Relaxed structures from a DFT study of rutile TiO2 with 2 Al for Ti and 1 O vacancy in 8 formula units; lowest arrangement found, (110) film clamped to the lattice of RuO2

They can include metastable forms, forms that only their symmetry keeps from distorting, and reference structures, such as a clean host or a free molecule. Many lattices were held, and may come from another functional. Learned potentials proposed many of the starting structures, and made any amorphous part.

A crystal, started in the rutile structure (Al2Ti6O15), relaxed in PBEsol while clamped as a (110) film:
{"group": "Cm", "cell": {"a": 13.89, "b": 6.211, "c": 6.433, "beta": 117.0}, "sites": [["Al", "2a", 0.3748, 0.5, 0.3693], ["Al", "2a", 0.4056, 0, 0.9253], ["O", "2a", 0.0021, 0, 0.3056], ["O", "2a", 0.0073, 0.5, 0.8085], ["O", "2a", 0.0164, 0.5, 0.2175], ["O", "2a", 0.2603, 0.5, 0.4531], ["O", "2a", 0.2617, 0.5, 0.0589], ["O", "2a", 0.2642, 0, 0.907], ["O", "2a", 0.4951, 0.5, 0.6859], ["O", "4b", 0.1356, 0.2981, 0.6308], ["O", "4b", 0.1387, 0.1918, 0.1234], ["O", "4b", 0.3764, 0.1952, 0.3701], ["O", "4b", 0.3868, 0.2964, 0.88], ["Ti", "2a", 0.1058, 0, 0.6196], ["Ti", "2a", 0.1404, 0.5, 0.1688], ["Ti", "2a", 0.2537, 0.5, 0.7664], ["Ti", "2a", 0.2568, 0, 0.1792], ["Ti", "2a", 0.4959, 0, 0.5157], ["Ti", "2a", 0.4984, 0.5, 0.0034]]}

A crystal, started in the rutile structure (Al2Ti6O15), relaxed in r2SCAN+rVV10 while clamped as a (110) film:
{"group": "Cm", "cell": {"a": 13.912, "b": 6.222, "c": 6.398, "beta": 116.73}, "sites": [["Al", "2a", 0.3748, 0.5, 0.3698], ["Al", "2a", 0.4056, 0, 0.9245], ["O", "2a", 0.0007, 0, 0.3047], ["O", "2a", 0.0079, 0.5, 0.8098], ["O", "2a", 0.0154, 0.5, 0.2163], ["O", "2a", 0.2606, 0.5, 0.4531], ["O", "2a", 0.2621, 0.5, 0.0599], ["O", "2a", 0.265, 0, 0.9088], ["O", "2a", 0.4956, 0.5, 0.6857], ["O", "4b", 0.1357, 0.2976, 0.6298], ["O", "4b", 0.1387, 0.1916, 0.1253], ["O", "4b", 0.3763, 0.1957, 0.3717], ["O", "4b", 0.3867, 0.2956, 0.8793], ["Ti", "2a", 0.1063, 0, 0.6183], ["Ti", "2a", 0.1404, 0.5, 0.167], ["Ti", "2a", 0.254, 0.5, 0.7648], ["Ti", "2a", 0.257, 0, 0.1815], ["Ti", "2a", 0.4956, 0, 0.5139], ["Ti", "2a", 0.4978, 0.5, 0.0023]]}

A crystal, started in the rutile structure (Al2Ti6O15), relaxed in LDA while clamped as a (110) film:
{"group": "Cm", "cell": {"a": 13.804, "b": 6.173, "c": 6.357, "beta": 116.9}, "sites": [["Al", "2a", 0.3747, 0.5, 0.3696], ["Al", "2a", 0.4053, 0, 0.9241], ["O", "2a", 0.0017, 0, 0.3058], ["O", "2a", 0.0088, 0.5, 0.8113], ["O", "2a", 0.0162, 0.5, 0.218], ["O", "2a", 0.2602, 0.5, 0.4535], ["O", "2a", 0.2611, 0.5, 0.0591], ["O", "2a", 0.2639, 0, 0.9061], ["O", "2a", 0.4946, 0.5, 0.6864], ["O", "4b", 0.1352, 0.2983, 0.6304], ["O", "4b", 0.1383, 0.1913, 0.1235], ["O", "4b", 0.3764, 0.1952, 0.3705], ["O", "4b", 0.3864, 0.2963, 0.8795], ["Ti", "2a", 0.1062, 0, 0.6213], ["Ti", "2a", 0.1401, 0.5, 0.1651], ["Ti", "2a", 0.2546, 0.5, 0.7645], ["Ti", "2a", 0.2574, 0, 0.1811], ["Ti", "2a", 0.4971, 0, 0.5147], ["Ti", "2a", 0.4991, 0.5, 0.0042]]}
